Relaxed structures: amorphous SiO2/HfO2 with an oxide layer of 75% B and 25% Sr

Each slab has the added oxide between SiO2 below and HfO2 above. Learned potentials melted, quenched and relaxed it. DFT then relaxed only its middle, for up to 12 steps.

A slab (B6Hf24O107Si24Sr2), relaxed in r2SCAN:
163
Lattice="10.5 0 0 0 10.5 0 0 0 29" pbc="T T F"
O 0.847 8.879 5.214
O 0.932 1.259 5.429
O 0.265 6.257 5.541
O 2.784 7.264 5.556
Si 1.23 7.497 5.984
O 1.045 3.868 6.134
Si 0.783 10.255 6.065
O 8.918 4.305 6.203
O 5.348 8.243 6.166
O 4.71 5.647 6.294
Si 10.377 4.962 6.447
Si 4.135 7.156 6.413
Si 1.398 2.364 6.558
O 9.794 10.191 6.661
O 8.168 1.87 6.784
O 2.973 2.084 6.86
O 4.761 0.127 6.95
O 6.418 3.913 6.981
O 2.071 10.156 7.083
Si 7.937 3.423 7.158
Si 5.804 9.42 7.234
O 7.31 9.97 7.166
Si 8.584 0.428 7.408
Si 3.33 0.616 7.489
Si 5.347 4.935 7.609
O 1.03 7.616 7.613
O 0.608 2.029 7.939
O 10.328 5.417 8.01
O 3.703 7.353 7.972
O 4.253 4.157 8.519
O 5.888 6.121 8.632
O 8.192 3.64 8.731
O 5.713 8.797 8.738
Si 0.256 6.779 8.778
O 9.165 0.664 8.93
Si 4.938 7.411 9.028
O 3.46 0.611 9.097
Si 10.429 1.596 9.346
O 9.519 7.328 9.671
O 1.473 6.671 9.868
Si 4.336 3.589 10.04
O 0.971 0.639 10.112
O 5.396 2.35 10.139
Si 2.493 0.135 10.336
O 10.004 2.876 10.288
Si 8.565 3.703 10.278
O 2.839 3.117 10.507
O 4.774 7.379 10.586
O 8.322 5.27 10.661
O 2.522 9.051 10.667
Si 8.637 6.862 10.983
O 6.941 0.3 11.126
O 4.777 4.744 11.087
Si 2.028 7.542 11.127
O 7.623 8.14 11.155
O 7.611 2.896 11.323
Si 6.346 1.814 11.377
B 2.544 2.392 11.619
O 2.931 1.031 11.664
Si 4.571 6.257 11.757
O 3.003 6.59 11.993
Si 7.598 9.561 11.973
O 0.846 7.711 12.203
O 0.77 4.956 12.446
O 9.177 6.614 12.504
O 9.132 9.917 12.47
O 5.604 2.027 12.771
O 1.96 2.87 12.751
B 0.833 3.715 13.047
O 5.51 6.339 12.983
Si 0.22 6.403 12.959
O 6.718 9.467 13.345
Sr 6.522 4.323 13.448
O 10.405 3.276 13.888
Si 9.8 10.05 13.959
Sr 3.774 1.196 14.144
O 0.341 0.71 14.271
O 0.493 6.46 14.55
O 10.186 8.634 14.567
O 8.523 0.121 14.911
Si 7.065 9.803 14.894
O 7.462 6.037 15.014
O 7.917 3.058 15.228
B 0.383 7.656 15.251
O 3.237 9.698 15.334
Hf 9.774 2.083 15.443
O 6.035 0.375 15.519
O 5.099 3.53 15.743
B 7.86 7.166 15.689
O 7.261 8.405 15.678
O 10.207 3.84 16.383
Hf 8.35 4.768 16.375
B 3.548 9.143 16.407
O 0.886 7.805 16.478
Hf 6.368 2.07 16.604
O 8.893 6.83 16.554
B 5.208 4.387 16.848
O 0.197 1.434 17.226
O 6.559 4.45 17.307
O 4.214 4.962 17.542
O 3.885 8.625 17.514
O 8.101 1.931 17.557
O 4.977 1.723 17.911
Hf 10.439 7.012 18.149
O 9.32 8.855 18.105
Hf 0.359 3.542 18.315
O 9.146 5.07 18.26
Hf 0.341 10.244 18.394
O 1.269 5.427 18.607
O 2.206 3.048 18.789
O 2.231 0.2 18.85
O 1.252 8.361 19.015
Hf 3.243 5.024 19.281
Hf 3.64 1.658 19.373
O 6.856 7.041 19.392
Hf 3.187 8.784 19.47
O 7.142 10.451 19.54
Hf 8.05 1.741 19.589
Hf 7.974 8.679 19.596
Hf 7.756 5.297 19.693
O 7.082 3.444 19.829
O 9.789 3.098 19.904
O 3.887 6.895 19.866
O 9.775 0.181 19.956
O 4.335 3.505 20.045
O 9.436 6.953 19.995
O 4.38 10.338 20.052
O 3.172 1.688 21.629
O 8.419 1.687 21.625
O 3.167 5.18 21.631
O 8.416 5.18 21.633
O 3.171 8.679 21.632
O 8.419 8.677 21.631
O 0.445 1.683 21.826
O 5.696 1.682 21.821
O 0.442 5.182 21.834
O 5.694 5.181 21.828
O 0.445 8.68 21.829
O 5.695 8.68 21.826
Hf 4.579 3.431 22.114
Hf 9.83 3.431 22.118
Hf 4.58 6.929 22.115
Hf 9.83 6.931 22.121
Hf 4.583 10.432 22.115
Hf 9.833 10.432 22.113
Hf 1.917 1.682 23.213
Hf 7.167 1.682 23.21
Hf 1.916 5.18 23.218
Hf 7.165 5.18 23.216
Hf 1.916 8.68 23.216
Hf 7.165 8.68 23.214
O 0.767 3.43 23.645
O 3.208 3.431 23.587
O 6.017 3.43 23.639
O 8.459 3.43 23.59
O 0.767 6.933 23.649
O 3.207 6.93 23.586
O 6.017 6.932 23.642
O 8.457 6.931 23.591
O 0.77 10.432 23.639
O 3.21 10.433 23.585
O 6.02 10.433 23.639
O 8.459 10.434 23.58
